Relaxed structures from a DFT study of H2S adsorbed on bare Au(111)

They can include metastable forms and reference structures, such as a clean host or a free molecule. Learned potentials proposed many of the starting structures, and made any amorphous part.

A slab (Au64H2S), relaxed in r2SCAN+rVV10 with the first 32 atoms held:
67
Lattice="11.5975 0 0 -5.7987 10.0437 0 0 0 24" pbc="T T F"
Au 0 1.674 5
Au 2.899 1.674 5
Au 5.799 1.674 5
Au 8.698 1.674 5
Au -1.45 4.185 5
Au 1.45 4.185 5
Au 4.349 4.185 5
Au 7.248 4.185 5
Au -2.899 6.696 5
Au 0 6.696 5
Au 2.899 6.696 5
Au 5.799 6.696 5
Au -4.349 9.207 5
Au -1.45 9.207 5
Au 1.45 9.207 5
Au 4.349 9.207 5
Au 1.45 0.837 7.367
Au 4.349 0.837 7.367
Au 7.248 0.837 7.367
Au 10.148 0.837 7.367
Au 0 3.348 7.367
Au 2.899 3.348 7.367
Au 5.799 3.348 7.367
Au 8.698 3.348 7.367
Au -1.45 5.859 7.367
Au 1.45 5.859 7.367
Au 4.349 5.859 7.367
Au 7.248 5.859 7.367
Au -2.899 8.37 7.367
Au 0 8.37 7.367
Au 2.899 8.37 7.367
Au 5.799 8.37 7.367
Au 2.844 0.032 9.719
Au 5.74 0.032 9.707
Au 8.644 0.034 9.712
Au 11.546 0.031 9.711
Au 1.397 2.539 9.709
Au 4.292 2.541 9.709
Au 7.192 2.543 9.717
Au 10.092 2.543 9.719
Au -0.056 5.053 9.712
Au 2.843 5.068 9.742
Au 5.744 5.054 9.713
Au 8.642 5.055 9.717
Au -1.506 7.569 9.707
Au 1.404 7.56 9.742
Au 4.28 7.56 9.744
Au 7.194 7.567 9.709
Au -0.079 1.719 12.107
Au 2.82 1.717 12.105
Au 5.715 1.72 12.108
Au 8.616 1.73 12.108
Au -1.538 4.228 12.108
Au 1.35 4.207 12.084
Au 4.286 4.208 12.088
Au 7.173 4.229 12.107
Au -2.981 6.745 12.108
Au -0.114 6.736 12.083
Au 5.749 6.738 12.087
Au -4.426 9.255 12.104
Au -1.531 9.254 12.104
Au 1.359 9.285 12.084
Au 4.279 9.281 12.089
Au 2.82 6.744 12.15
S 2.775 6.731 14.796
H 2.155 5.541 14.901
H 1.615 7.405 14.91

A slab (Au64H2S), relaxed in r2SCAN+rVV10 with the first 32 atoms held:
67
Lattice="11.5975 0 0 -5.7987 10.0437 0 0 0 24" pbc="T T F"
Au 0 1.674 5
Au 2.899 1.674 5
Au 5.799 1.674 5
Au 8.698 1.674 5
Au -1.45 4.185 5
Au 1.45 4.185 5
Au 4.349 4.185 5
Au 7.248 4.185 5
Au -2.899 6.696 5
Au 0 6.696 5
Au 2.899 6.696 5
Au 5.799 6.696 5
Au -4.349 9.207 5
Au -1.45 9.207 5
Au 1.45 9.207 5
Au 4.349 9.207 5
Au 1.45 0.837 7.367
Au 4.349 0.837 7.367
Au 7.248 0.837 7.367
Au 10.148 0.837 7.367
Au 0 3.348 7.367
Au 2.899 3.348 7.367
Au 5.799 3.348 7.367
Au 8.698 3.348 7.367
Au -1.45 5.859 7.367
Au 1.45 5.859 7.367
Au 4.349 5.859 7.367
Au 7.248 5.859 7.367
Au -2.899 8.37 7.367
Au 0 8.37 7.367
Au 2.899 8.37 7.367
Au 5.799 8.37 7.367
Au 2.854 0.027 9.742
Au 5.731 0.026 9.742
Au 8.645 0.035 9.709
Au 11.541 0.035 9.707
Au 1.391 2.542 9.707
Au 4.295 2.545 9.711
Au 7.198 2.543 9.708
Au 10.093 2.543 9.718
Au -0.057 5.052 9.708
Au 2.844 5.054 9.717
Au 5.744 5.054 9.719
Au 8.646 5.052 9.71
Au -1.507 7.58 9.744
Au 1.395 7.565 9.713
Au 4.294 7.566 9.717
Au 7.192 7.563 9.712
Au -0.081 1.72 12.103
Au 5.731 1.75 12.084
Au 8.622 1.722 12.105
Au 2.809 1.752 12.084
Au -1.529 4.227 12.103
Au 1.367 4.23 12.108
Au 4.268 4.24 12.109
Au 7.171 4.231 12.107
Au -2.997 6.72 12.09
Au -0.061 6.717 12.086
Au 2.825 6.739 12.107
Au 5.71 6.739 12.108
Au -4.461 9.246 12.084
Au 1.399 9.25 12.089
Au 4.268 9.256 12.108
Au -1.53 9.251 12.151
S -1.542 9.3 14.797
H 4.768 0.498 14.896
H -2.804 9.753 14.915

A slab (Au64H2S), relaxed in r2SCAN+rVV10 with the first 32 atoms held:
67
Lattice="11.5975 0 0 -5.7987 10.0437 0 0 0 24" pbc="T T F"
Au 0 1.674 5
Au 2.899 1.674 5
Au 5.799 1.674 5
Au 8.698 1.674 5
Au -1.45 4.185 5
Au 1.45 4.185 5
Au 4.349 4.185 5
Au 7.248 4.185 5
Au -2.899 6.696 5
Au 0 6.696 5
Au 2.899 6.696 5
Au 5.799 6.696 5
Au -4.349 9.207 5
Au -1.45 9.207 5
Au 1.45 9.207 5
Au 4.349 9.207 5
Au 1.45 0.837 7.367
Au 4.349 0.837 7.367
Au 7.248 0.837 7.367
Au 10.148 0.837 7.367
Au 0 3.348 7.367
Au 2.899 3.348 7.367
Au 5.799 3.348 7.367
Au 8.698 3.348 7.367
Au -1.45 5.859 7.367
Au 1.45 5.859 7.367
Au 4.349 5.859 7.367
Au 7.248 5.859 7.367
Au -2.899 8.37 7.367
Au 0 8.37 7.367
Au 2.899 8.37 7.367
Au 5.799 8.37 7.367
Au 2.842 0.036 9.706
Au 5.753 0.027 9.743
Au 8.629 0.026 9.744
Au 11.543 0.035 9.709
Au 1.394 2.543 9.718
Au 4.29 2.542 9.708
Au 7.193 2.545 9.714
Au 10.095 2.542 9.71
Au -0.053 5.05 9.709
Au 2.843 5.05 9.707
Au 5.742 5.054 9.717
Au 8.642 5.054 9.719
Au -1.506 7.564 9.712
Au 1.392 7.578 9.741
Au 4.294 7.565 9.712
Au 7.192 7.566 9.717
Au -0.078 1.722 12.104
Au 2.816 1.722 12.103
Au 8.629 1.75 12.087
Au 5.707 1.75 12.089
Au -1.529 4.231 12.106
Au 1.369 4.229 12.105
Au 4.265 4.231 12.108
Au 7.165 4.241 12.107
Au -2.989 6.74 12.109
Au -0.1 6.719 12.085
Au 2.838 6.719 12.083
Au 5.723 6.74 12.108
Au -1.564 9.247 12.084
Au 4.297 9.25 12.089
Au -4.431 9.257 12.108
Au 1.367 9.26 12.151
S 1.345 9.218 14.797
H 1.706 7.926 14.908
H 0.037 8.917 14.908

A slab (Au64H2S), relaxed in rev-vdW-DF2 with the first 32 atoms held:
67
Lattice="11.688 0 0 -5.844 10.1221 0 0 0 24.1872" pbc="T T F"
Au 0 1.687 5.039
Au 2.922 1.687 5.039
Au 5.844 1.687 5.039
Au 8.766 1.687 5.039
Au -1.461 4.218 5.039
Au 1.461 4.218 5.039
Au 4.383 4.218 5.039
Au 7.305 4.218 5.039
Au -2.922 6.748 5.039
Au 0 6.748 5.039
Au 2.922 6.748 5.039
Au 5.844 6.748 5.039
Au -4.383 9.279 5.039
Au -1.461 9.279 5.039
Au 1.461 9.279 5.039
Au 4.383 9.279 5.039
Au 1.461 0.844 7.424
Au 4.383 0.844 7.424
Au 7.304 0.844 7.424
Au 10.227 0.844 7.424
Au 0 3.374 7.424
Au 2.922 3.374 7.424
Au 5.844 3.374 7.424
Au 8.766 3.374 7.424
Au -1.461 5.905 7.424
Au 1.461 5.905 7.424
Au 4.383 5.905 7.424
Au 7.304 5.905 7.424
Au -2.922 8.435 7.424
Au 0 8.435 7.424
Au 2.922 8.435 7.424
Au 5.844 8.435 7.424
Au 2.876 0.027 9.818
Au 5.776 0.027 9.818
Au 8.712 0.035 9.784
Au 11.631 0.036 9.782
Au 1.401 2.562 9.782
Au 4.328 2.564 9.787
Au 7.254 2.563 9.784
Au 10.171 2.563 9.794
Au -0.057 5.091 9.784
Au 2.866 5.093 9.793
Au 5.788 5.093 9.795
Au 8.713 5.091 9.786
Au -1.519 7.639 9.82
Au 1.406 7.624 9.789
Au 4.327 7.625 9.793
Au 7.248 7.622 9.788
Au -0.081 1.734 12.198
Au 8.689 1.735 12.199
Au 2.831 1.766 12.178
Au 5.776 1.763 12.178
Au -1.541 4.26 12.198
Au 1.378 4.263 12.202
Au 4.301 4.273 12.203
Au 7.227 4.264 12.201
Au -3.021 6.772 12.184
Au -0.061 6.77 12.181
Au 2.847 6.792 12.201
Au 5.755 6.792 12.202
Au -4.496 9.318 12.178
Au -1.542 9.323 12.246
Au 1.41 9.322 12.183
Au 4.301 9.328 12.202
S -1.554 9.372 14.913
H 4.806 0.502 15.012
H -2.826 9.829 15.031

A slab (Au64H2S), relaxed in vdW-DF2 with the first 32 atoms held:
67
Lattice="12.3119 0 0 -6.1559 10.6624 0 0 0 25.4784" pbc="T T F"
Au 0 1.777 5.308
Au 3.078 1.777 5.308
Au 6.156 1.777 5.308
Au 9.234 1.777 5.308
Au -1.539 4.443 5.308
Au 1.539 4.443 5.308
Au 4.617 4.443 5.308
Au 7.694 4.443 5.308
Au -3.078 7.109 5.308
Au 0 7.109 5.308
Au 3.078 7.109 5.308
Au 6.156 7.109 5.308
Au -4.617 9.774 5.308
Au -1.539 9.774 5.308
Au 1.539 9.774 5.308
Au 4.617 9.774 5.308
Au 1.539 0.889 7.821
Au 4.617 0.889 7.821
Au 7.694 0.889 7.821
Au 10.773 0.889 7.821
Au 0 3.554 7.821
Au 3.078 3.554 7.821
Au 6.156 3.554 7.821
Au 9.234 3.554 7.821
Au -1.539 6.22 7.821
Au 1.539 6.22 7.821
Au 4.617 6.22 7.821
Au 7.694 6.22 7.821
Au -3.078 8.886 7.821
Au 0 8.886 7.821
Au 3.078 8.886 7.821
Au 6.156 8.886 7.821
Au 3.026 0.03 10.341
Au 6.088 0.029 10.342
Au 9.181 0.037 10.301
Au 12.25 0.04 10.298
Au 1.473 2.7 10.297
Au 4.56 2.704 10.302
Au 7.647 2.698 10.301
Au 10.716 2.699 10.319
Au -0.059 5.359 10.3
Au 3.018 5.366 10.312
Au 6.098 5.365 10.314
Au 9.181 5.359 10.303
Au -1.599 8.041 10.342
Au 1.484 8.029 10.302
Au 4.557 8.031 10.312
Au 7.632 8.028 10.303
Au 2.972 1.872 12.835
Au 6.082 1.868 12.835
Au -3.194 7.131 12.839
Au -0.058 7.126 12.839
Au -4.751 9.818 12.839
Au 1.492 9.817 12.841
Au -0.09 1.829 12.879
Au 9.152 1.828 12.874
Au -1.624 4.489 12.871
Au 1.445 4.492 12.881
Au 4.525 4.508 12.872
Au 7.612 4.493 12.865
Au 2.999 7.154 12.878
Au 6.052 7.156 12.872
Au -1.63 9.821 12.869
Au 4.527 9.831 12.882
H 5.181 0.373 15.932
S -1.619 9.851 15.86
H -2.832 10.437 15.957

A slab (Au64H2S), relaxed in RPBE with the first 32 atoms held:
67
Lattice="11.8724 0 0 -5.9362 10.2818 0 0 0 24.5688" pbc="T T F"
Au 0 1.714 5.119
Au 2.968 1.714 5.119
Au 5.936 1.714 5.119
Au 8.904 1.714 5.119
Au -1.484 4.284 5.119
Au 1.484 4.284 5.119
Au 4.452 4.284 5.119
Au 7.42 4.284 5.119
Au -2.968 6.855 5.119
Au 0 6.855 5.119
Au 2.968 6.855 5.119
Au 5.936 6.855 5.119
Au -4.452 9.425 5.119
Au -1.484 9.425 5.119
Au 1.484 9.425 5.119
Au 4.452 9.425 5.119
Au 1.484 0.857 7.542
Au 4.452 0.857 7.542
Au 7.42 0.857 7.542
Au 10.389 0.857 7.542
Au 0 3.427 7.542
Au 2.968 3.427 7.542
Au 5.936 3.427 7.542
Au 8.904 3.427 7.542
Au -1.484 5.998 7.542
Au 1.484 5.998 7.542
Au 4.452 5.998 7.542
Au 7.42 5.998 7.542
Au -2.968 8.568 7.542
Au 0 8.568 7.542
Au 2.968 8.568 7.542
Au 5.936 8.568 7.542
Au 8.846 0.036 9.938
Au 11.814 0.036 9.937
Au 1.424 2.603 9.937
Au 4.394 2.606 9.939
Au 7.365 2.603 9.938
Au 10.33 2.604 9.943
Au -0.06 5.174 9.938
Au 2.909 5.175 9.943
Au 5.878 5.175 9.944
Au 8.848 5.174 9.939
Au 1.426 7.745 9.94
Au 4.394 7.746 9.943
Au 7.361 7.744 9.94
Au 2.919 0.029 9.963
Au 5.866 0.029 9.962
Au -1.544 7.758 9.963
Au -0.085 1.763 12.386
Au 2.879 1.778 12.373
Au 5.859 1.777 12.373
Au 8.823 1.763 12.386
Au -1.567 4.33 12.385
Au 1.399 4.332 12.387
Au 4.368 4.337 12.388
Au 7.338 4.332 12.385
Au -3.061 6.892 12.374
Au -0.074 6.892 12.372
Au 2.887 6.902 12.387
Au 5.848 6.902 12.388
Au -4.552 9.471 12.373
Au 1.415 9.472 12.373
Au 4.368 9.475 12.387
Au -1.57 9.476 12.451
S -1.557 9.46 15.593
H 5.002 0.376 15.677
H -2.776 10.037 15.692
